Relaxed structures: I41/amd Sn(101) on Pm-3m YAg(111)

8 cells of Sn(101) on 7 of YAg(111), with [1-2-1] along [2-31]; the film is strained by +1.6% and +0.2% in the plane and −0.6% along its normal. The learned potential PET-MAD placed the film on the substrate, for up to three pairs of terminations. DFT then relaxed up to 6 Å on each side of the interface, with the rest of the substrate held and the rest of the film rigid, and the same atoms of each slab alone.

The interface (Ag42Sn80Y42), relaxed in r2SCAN+rVV10:
164
Lattice="-2.5527 13.264 0 -10.2106 -8.8427 0 0 0 38.4" pbc="T T F"
Ag -10.21 -5.889 6.987
Ag -7.657 -1.467 6.987
Ag -2.552 -1.467 6.987
Ag -10.21 2.954 6.987
Ag -5.105 2.954 6.987
Ag -7.657 7.375 6.987
Ag -2.552 7.375 6.987
Y -10.211 -2.946 7.706
Y -5.106 -2.946 7.706
Y -7.659 1.475 7.706
Y -2.553 1.475 7.706
Y -10.211 5.897 7.706
Y -5.106 5.897 7.706
Y -2.553 10.318 7.706
Ag -7.661 -4.421 8.748
Ag -10.214 0 8.748
Ag -5.109 0 8.748
Ag -0.003 0 8.748
Ag -7.661 4.421 8.748
Ag -2.556 4.421 8.748
Ag -5.109 8.843 8.748
Y -10.213 -5.894 9.833
Y -7.66 -1.473 9.833
Y -2.555 -1.473 9.833
Y -10.213 2.948 9.833
Y -5.108 2.948 9.833
Y -7.66 7.37 9.833
Y -2.555 7.37 9.833
Ag -10.215 -2.946 10.773
Ag -5.11 -2.946 10.773
Ag -7.662 1.476 10.773
Ag -2.557 1.476 10.773
Ag -10.215 5.897 10.773
Ag -5.11 5.897 10.773
Ag -2.557 10.318 10.773
Y -7.658 -4.421 11.868
Y -10.211 0 11.868
Y -5.105 0 11.868
Y 0 0 11.868
Y -7.658 4.421 11.868
Y -2.553 4.421 11.868
Y -5.105 8.843 11.868
Ag -10.211 -5.895 12.91
Ag -7.658 -1.474 12.91
Ag -2.553 -1.474 12.91
Ag -10.211 2.948 12.91
Ag -5.105 2.948 12.91
Ag -7.658 7.369 12.91
Ag -2.553 7.369 12.91
Y -5.128 -2.948 13.904
Y -7.676 1.44 13.921
Y -2.501 1.493 13.915
Y -10.24 5.857 13.899
Y -5.121 5.885 13.893
Y -2.5 10.318 13.899
Y -10.254 -2.882 13.953
Ag -7.683 -4.275 14.892
Ag -5.053 -0.013 14.976
Ag -7.616 4.387 14.992
Ag -5.332 8.681 15.058
Ag -10.161 -8.749 15.166
Ag -10.219 -0.054 15.248
Ag -2.521 4.465 15.247
Y -2.49 -1.628 15.794
Y -10.172 2.896 15.94
Y -5.097 2.933 15.95
Y -7.923 7.296 16.015
Y -2.676 7.47 16.038
Y -10.053 -5.752 16.059
Y -7.575 -1.453 16.066
Ag -2.409 1.803 16.798
Ag -5.157 5.85 16.788
Ag -10.316 -2.83 16.906
Ag -5.033 -3.059 16.983
Ag -7.577 1.47 16.983
Ag -2.402 10.332 16.989
Ag -10.495 5.612 17.142
Y -4.429 -0.076 18.074
Y -7.634 4.506 18.229
Y -0.481 -0.093 18.265
Y -2.647 4.673 18.396
Y -10.193 -0.064 18.501
Sn -5.034 10.782 18.716
Y -5.877 7.901 18.938
Y -8.018 -3.548 19.024
Sn -10.485 3.13 19.022
Sn -8.928 7.194 18.962
Sn -7.232 -0.651 19.127
Sn -5.478 2.604 19.141
Sn -9.703 -6.063 19.164
Sn -2.831 7.818 19.224
Sn -2.462 1.883 19.752
Sn -5.082 -2.809 20.336
Sn -8.218 1.865 20.329
Sn -2.582 10.551 20.343
Sn -10.741 -2.712 20.351
Sn -5.125 5.24 20.448
Sn -4.876 0.299 21.132
Sn -8.791 5.117 21.094
Sn -10.309 -8.176 21.311
Sn -2.428 4.283 21.793
Sn -7.772 -5.042 21.887
Sn -5.619 8.136 22.127
Sn -11.148 -0.488 22.483
Sn -6.362 4.243 22.907
Sn -6.94 -0.606 23.032
Sn -2.43 -0.425 22.982
Sn -10.686 3.935 23.012
Sn -9.116 -2.594 23.17
Sn -4.463 -2.614 23.311
Sn -8.386 2.009 23.265
Sn -2.701 10.806 23.291
Sn -10.205 -6.064 23.372
Sn -4.021 2.2 23.425
Sn -3.318 6.783 23.447
Sn -8.015 6.956 23.447
Sn -10.815 -3.681 25.464
Sn -6.348 -3.681 25.464
Sn -10.177 0.74 25.464
Sn -5.709 0.74 25.464
Sn -1.242 0.74 25.464
Sn -9.538 5.162 25.464
Sn -5.071 5.162 25.464
Sn -4.433 9.583 25.464
Sn -8.591 -5.623 26.166
Sn -7.952 -1.202 26.166
Sn -3.485 -1.202 26.166
Sn -11.781 3.22 26.166
Sn -7.314 3.22 26.166
Sn -2.847 3.22 26.166
Sn -6.676 7.641 26.166
Sn -2.209 7.641 26.166
Sn -10.265 -7.074 28.337
Sn -9.627 -2.653 28.337
Sn -5.16 -2.653 28.337
Sn -8.989 1.769 28.337
Sn -4.522 1.769 28.337
Sn -8.351 6.19 28.337
Sn -3.884 6.19 28.337
Sn -3.246 10.611 28.337
Sn -7.429 -4.617 28.897
Sn -11.258 -0.196 28.897
Sn -6.791 -0.196 28.897
Sn -2.324 -0.196 28.897
Sn -10.62 4.225 28.897
Sn -6.153 4.225 28.897
Sn -1.686 4.225 28.897
Sn -5.515 8.647 28.897
Sn -9.096 -6.075 31.013
Sn -8.458 -1.653 31.013
Sn -3.991 -1.653 31.013
Sn -12.287 2.768 31.013
Sn -7.82 2.768 31.013
Sn -3.353 2.768 31.013
Sn -7.181 7.189 31.013
Sn -2.714 7.189 31.013
Sn -10.664 -3.56 31.477
Sn -6.197 -3.56 31.477
Sn -10.026 0.861 31.477
Sn -5.558 0.861 31.477
Sn -1.091 0.861 31.477
Sn -9.387 5.282 31.477
Sn -4.92 5.282 31.477
Sn -4.282 9.704 31.477

The strained slab of I41/amd Sn(101) alone (Sn80), relaxed in r2SCAN+rVV10:
80
Lattice="-2.5527 13.264 0 -10.2106 -8.8427 0 0 0 25.6" pbc="T T F"
Sn -8.81 -5.826 7.288
Sn -8.172 -1.404 7.288
Sn -3.705 -1.404 7.288
Sn -12.001 3.017 7.288
Sn -7.534 3.017 7.288
Sn -3.066 3.017 7.288
Sn -6.895 7.438 7.288
Sn -2.428 7.438 7.288
Sn -10.376 -3.317 7.575
Sn -5.909 -3.317 7.575
Sn -9.738 1.104 7.575
Sn -5.271 1.104 7.575
Sn -0.804 1.104 7.575
Sn -9.1 5.525 7.575
Sn -4.633 5.525 7.575
Sn -3.995 9.947 7.575
Sn -7.494 -4.651 9.733
Sn -11.323 -0.229 9.733
Sn -6.856 -0.229 9.733
Sn -2.389 -0.229 9.733
Sn -10.685 4.192 9.733
Sn -6.218 4.192 9.733
Sn -1.751 4.192 9.733
Sn -5.58 8.613 9.733
Sn -9.814 -6.667 10.313
Sn -9.176 -2.246 10.313
Sn -4.708 -2.246 10.313
Sn -8.538 2.176 10.313
Sn -4.07 2.176 10.313
Sn -7.899 6.597 10.313
Sn -3.432 6.597 10.313
Sn -2.794 11.018 10.313
Sn -10.835 -3.687 12.446
Sn -6.368 -3.687 12.446
Sn -10.197 0.735 12.446
Sn -5.73 0.735 12.446
Sn -1.263 0.735 12.446
Sn -9.559 5.156 12.446
Sn -5.092 5.156 12.446
Sn -4.454 9.577 12.446
Sn -8.611 -5.629 13.148
Sn -7.973 -1.207 13.148
Sn -3.506 -1.207 13.148
Sn -11.802 3.214 13.148
Sn -7.335 3.214 13.148
Sn -2.868 3.214 13.148
Sn -6.697 7.635 13.148
Sn -2.23 7.635 13.148
Sn -10.286 -7.08 15.319
Sn -9.648 -2.658 15.319
Sn -5.181 -2.658 15.319
Sn -9.01 1.763 15.319
Sn -4.543 1.763 15.319
Sn -8.372 6.184 15.319
Sn -3.905 6.184 15.319
Sn -3.267 10.606 15.319
Sn -7.45 -4.623 15.879
Sn -11.279 -0.202 15.879
Sn -6.812 -0.202 15.879
Sn -2.345 -0.202 15.879
Sn -10.641 4.22 15.879
Sn -6.174 4.22 15.879
Sn -1.707 4.22 15.879
Sn -5.536 8.641 15.879
Sn -9.117 -6.08 17.994
Sn -8.479 -1.659 17.994
Sn -4.012 -1.659 17.994
Sn -12.308 2.762 17.994
Sn -7.84 2.762 17.994
Sn -3.373 2.762 17.994
Sn -7.202 7.184 17.994
Sn -2.735 7.184 17.994
Sn -10.684 -3.566 18.459
Sn -6.217 -3.566 18.459
Sn -10.046 0.856 18.459
Sn -5.579 0.856 18.459
Sn -1.112 0.856 18.459
Sn -9.408 5.277 18.459
Sn -4.941 5.277 18.459
Sn -4.303 9.698 18.459

The interface (Ag42Sn80Y42), relaxed in r2SCAN+rVV10:
164
Lattice="-2.5527 13.264 0 -10.2106 -8.8427 0 0 0 38.4" pbc="T T F"
Y -7.67 -4.418 6.974
Y -10.222 0.003 6.974
Y -5.117 0.003 6.974
Y -0.011 0.003 6.974
Y -7.669 4.424 6.974
Y -2.564 4.424 6.974
Y -5.117 8.846 6.974
Ag -10.221 -5.893 8.003
Ag -7.669 -1.472 8.003
Ag -2.563 -1.472 8.003
Ag -10.221 2.949 8.003
Ag -5.116 2.949 8.003
Ag -7.669 7.371 8.003
Ag -2.563 7.371 8.003
Y -10.217 -2.948 8.958
Y -5.112 -2.948 8.958
Y -7.664 1.473 8.958
Y -2.559 1.473 8.958
Y -10.217 5.894 8.958
Y -5.112 5.894 8.958
Y -2.559 10.315 8.958
Ag -7.664 -4.419 9.945
Ag -10.217 0.002 9.945
Ag -5.112 0.002 9.945
Ag -0.006 0.002 9.945
Ag -7.664 4.423 9.945
Ag -2.559 4.423 9.945
Ag -5.112 8.845 9.945
Y -10.21 -5.895 11.038
Y -7.657 -1.474 11.038
Y -2.552 -1.474 11.038
Y -10.21 2.947 11.038
Y -5.105 2.947 11.038
Y -7.657 7.369 11.038
Y -2.552 7.369 11.038
Ag -10.211 -2.948 12.097
Ag -5.105 -2.948 12.097
Ag -7.658 1.474 12.097
Ag -2.553 1.474 12.097
Ag -10.211 5.895 12.097
Ag -5.105 5.895 12.097
Ag -2.553 10.316 12.097
Y -7.658 -4.421 13.139
Y -10.211 0 13.139
Y -5.105 0 13.139
Y 0 0 13.139
Y -7.658 4.421 13.139
Y -2.553 4.421 13.139
Y -5.105 8.843 13.139
Ag -10.198 -5.875 14.313
Ag -5.121 2.955 14.345
Ag -7.691 7.364 14.343
Ag -2.558 7.364 14.313
Ag -7.649 -1.499 14.359
Ag -2.547 -1.473 14.503
Ag -10.177 2.936 14.471
Y -2.542 1.474 15.143
Y -10.207 -2.929 15.205
Y -5.09 -2.934 15.201
Y -7.654 1.431 15.228
Y -10.226 5.88 15.21
Y -5.121 5.906 15.186
Y -2.543 10.32 15.159
Ag -7.701 4.353 16.043
Ag -7.631 -4.419 16.114
Ag -4.981 -0.027 16.1
Ag -2.581 4.375 16.114
Ag -5.069 8.923 16.128
Ag -2.596 13.185 16.112
Ag -10.227 0.06 16.165
Y -10.16 -5.828 17.422
Y -5.138 2.933 17.435
Y -7.707 -1.514 17.523
Y -2.523 7.295 17.451
Y -7.617 7.411 17.47
Y -10.263 2.943 17.639
Y -2.542 -1.46 17.692
Ag -2.58 1.549 18.148
Ag -2.593 10.187 18.172
Ag -10.225 -2.962 18.332
Ag -5.135 -2.897 18.27
Ag -10.18 5.941 18.328
Ag -5.042 5.853 18.27
Ag -7.771 1.459 18.374
Sn -7.585 4.554 18.878
Sn -10.212 -8.52 19.003
Sn -5.34 0.008 18.98
Sn -2.5 4.359 19.05
Sn -5.028 8.69 19.034
Sn -7.543 -4.461 19.074
Sn -10.293 -0.066 19.145
Sn -9.979 -5.646 20.619
Sn -5.177 3.334 20.588
Sn -2.761 7.073 20.6
Sn -7.638 7.314 20.64
Sn -8.275 -1.873 20.679
Sn -12.151 2.486 20.708
Sn -3.593 -2.378 20.799
Sn -2.9 0.557 20.79
Sn -9.15 2.902 20.797
Sn -4.404 5.488 22.497
Sn -5.694 -3.419 22.615
Sn -10.117 -3.299 22.557
Sn -8.971 5.465 22.565
Sn -3.816 9.826 22.597
Sn -5.118 1.114 22.738
Sn -0.565 1.17 22.673
Sn -9.522 0.874 22.854
Sn -7.977 -5.315 23.348
Sn -7.183 -0.868 23.313
Sn -6.04 7.852 23.336
Sn -1.596 7.919 23.282
Sn -11.196 3.582 23.398
Sn -6.748 3.648 23.425
Sn -2.2 3.657 23.438
Sn -2.742 -0.932 23.499
Sn -9.668 -6.803 25.406
Sn -9.03 -2.382 25.406
Sn -4.563 -2.382 25.406
Sn -8.392 2.04 25.406
Sn -3.925 2.04 25.406
Sn -7.754 6.461 25.406
Sn -3.287 6.461 25.406
Sn -2.648 10.882 25.406
Sn -6.806 -4.324 26.107
Sn -10.635 0.098 26.107
Sn -6.168 0.098 26.107
Sn -1.701 0.098 26.107
Sn -9.997 4.519 26.107
Sn -5.53 4.519 26.107
Sn -1.062 4.519 26.107
Sn -4.891 8.94 26.107
Sn -8.481 -5.775 28.279
Sn -7.843 -1.353 28.279
Sn -3.376 -1.353 28.279
Sn -11.672 3.068 28.279
Sn -7.205 3.068 28.279
Sn -2.737 3.068 28.279
Sn -6.566 7.489 28.279
Sn -2.099 7.489 28.279
Sn -10.112 -3.318 28.839
Sn -5.645 -3.318 28.839
Sn -9.474 1.103 28.839
Sn -5.007 1.103 28.839
Sn -0.539 1.103 28.839
Sn -8.836 5.525 28.839
Sn -4.368 5.525 28.839
Sn -3.73 9.946 28.839
Sn -7.311 -4.775 30.954
Sn -11.14 -0.354 30.954
Sn -6.673 -0.354 30.954
Sn -2.206 -0.354 30.954
Sn -10.502 4.067 30.954
Sn -6.035 4.067 30.954
Sn -1.568 4.067 30.954
Sn -5.397 8.489 30.954
Sn -9.517 -6.682 31.419
Sn -8.879 -2.261 31.419
Sn -4.412 -2.261 31.419
Sn -8.241 2.16 31.419
Sn -3.774 2.16 31.419
Sn -7.603 6.582 31.419
Sn -3.136 6.582 31.419
Sn -2.498 11.003 31.419
